Relaxed point defects in Ni3O8 (R-3)

Each is one defect in a periodic cell, named by the atoms that it adds and removes. Nearby atoms may have rearranged, and its site needn't be the most stable one. Unless it was free, the lattice is the bulk crystal's, which may come from another functional.

One O vacancy (Ni24O63, net moment 9.4 μB), relaxed in r2SCAN:
87
Lattice="6.6375 -3.8253 -5.3079 -3.2977 -5.7231 -7.9463 3.3165 5.7192 -7.9512" pbc="T T T"
O 5.574 -5.141 -18.441
O 6.048 -2.239 -18.435
O 3.339 -1.919 -17.829
Ni 1.641 -0.939 -17.154
O 4.941 -3.547 -16.127
O 2.225 -3.259 -15.707
O 5.063 -2.212 -15.723
O 2.744 -0.301 -15.685
O 3.345 -5.748 -15.181
O 6.662 -0.01 -15.184
Ni 4.991 -4.779 -14.59
Ni 6.647 -1.918 -14.593
Ni 3.34 -7.691 -14.503
Ni 8.344 0.963 -14.506
O 6.642 -3.824 -13.993
O 3.94 -3.541 -13.47
O 1.587 -1.615 -13.524
O 4.439 -0.583 -13.471
O 5.061 -6.017 -13.056
O 2.729 -4.1 -13.056
O 5.532 -1.348 -13.06
O 1.698 -0.277 -13.125
O 6.028 1.63 -13.051
O 2.228 -7.048 -13.032
O 8.33 -0.312 -13.035
O 0.017 -3.815 -12.523
O 3.322 1.901 -12.525
Ni 1.668 -2.858 -11.947
Ni 4.987 -2.869 -11.937
Ni 3.312 -0.005 -11.948
O 3.321 -1.91 -11.342
O 3.946 -7.391 -10.886
O 7.768 1.346 -10.888
O 1.615 -5.435 -10.815
O 4.446 -4.389 -10.813
O 0.623 -1.62 -10.815
O 7.245 -1.649 -10.818
O 4.916 0.276 -10.814
O 1.114 1.328 -10.81
O 5.54 -5.157 -10.409
O 1.742 -4.105 -10.403
O -0.588 -2.178 -10.402
O 6.034 -2.207 -10.405
O 2.208 0.56 -10.407
O 5.04 1.606 -10.401
O -1.114 -5.173 -10.338
O 2.711 3.562 -10.342
O 3.335 -1.919 -9.88
Ni 1.685 -6.697 -9.304
Ni 4.988 -6.686 -9.288
Ni 3.342 -3.824 -9.272
Ni 1.67 -0.96 -9.283
Ni 4.989 -0.971 -9.274
Ni 6.647 1.896 -9.306
O 3.334 -5.731 -8.693
O 6.64 -0.013 -8.695
O 0.628 -5.455 -8.164
O -1.67 -3.519 -8.178
O 1.126 -2.481 -8.161
O 3.929 0.268 -8.163
O 1.599 2.186 -8.16
O 4.425 3.214 -8.18
O 4.948 -3.548 -8.105
O 2.717 -0.29 -7.75
O 2.22 -3.245 -7.75
O 5.067 -2.214 -7.708
O 0.014 -0.005 -7.228
Ni -1.67 -4.782 -6.707
Ni 3.314 3.841 -6.711
Ni 1.674 -4.774 -6.633
Ni 0.011 -1.909 -6.627
Ni 1.665 0.948 -6.629
Ni 4.979 0.943 -6.635
O 0.003 -3.818 -6.034
O 3.314 1.911 -6.037
O 3.912 -3.522 -5.527
O 1.593 -1.617 -5.495
O 4.427 -0.573 -5.507
O 1.714 -0.282 -5.092
Ni 4.996 -2.879 -4.058
Ni 1.653 -2.852 -3.962
Ni 3.304 0 -3.964
Ni 1.659 2.861 -3.983
O 3.315 -1.909 -3.386
O 0.608 -1.596 -2.791
O 1.087 1.318 -2.786
O -0.001 -0.001 -0.142
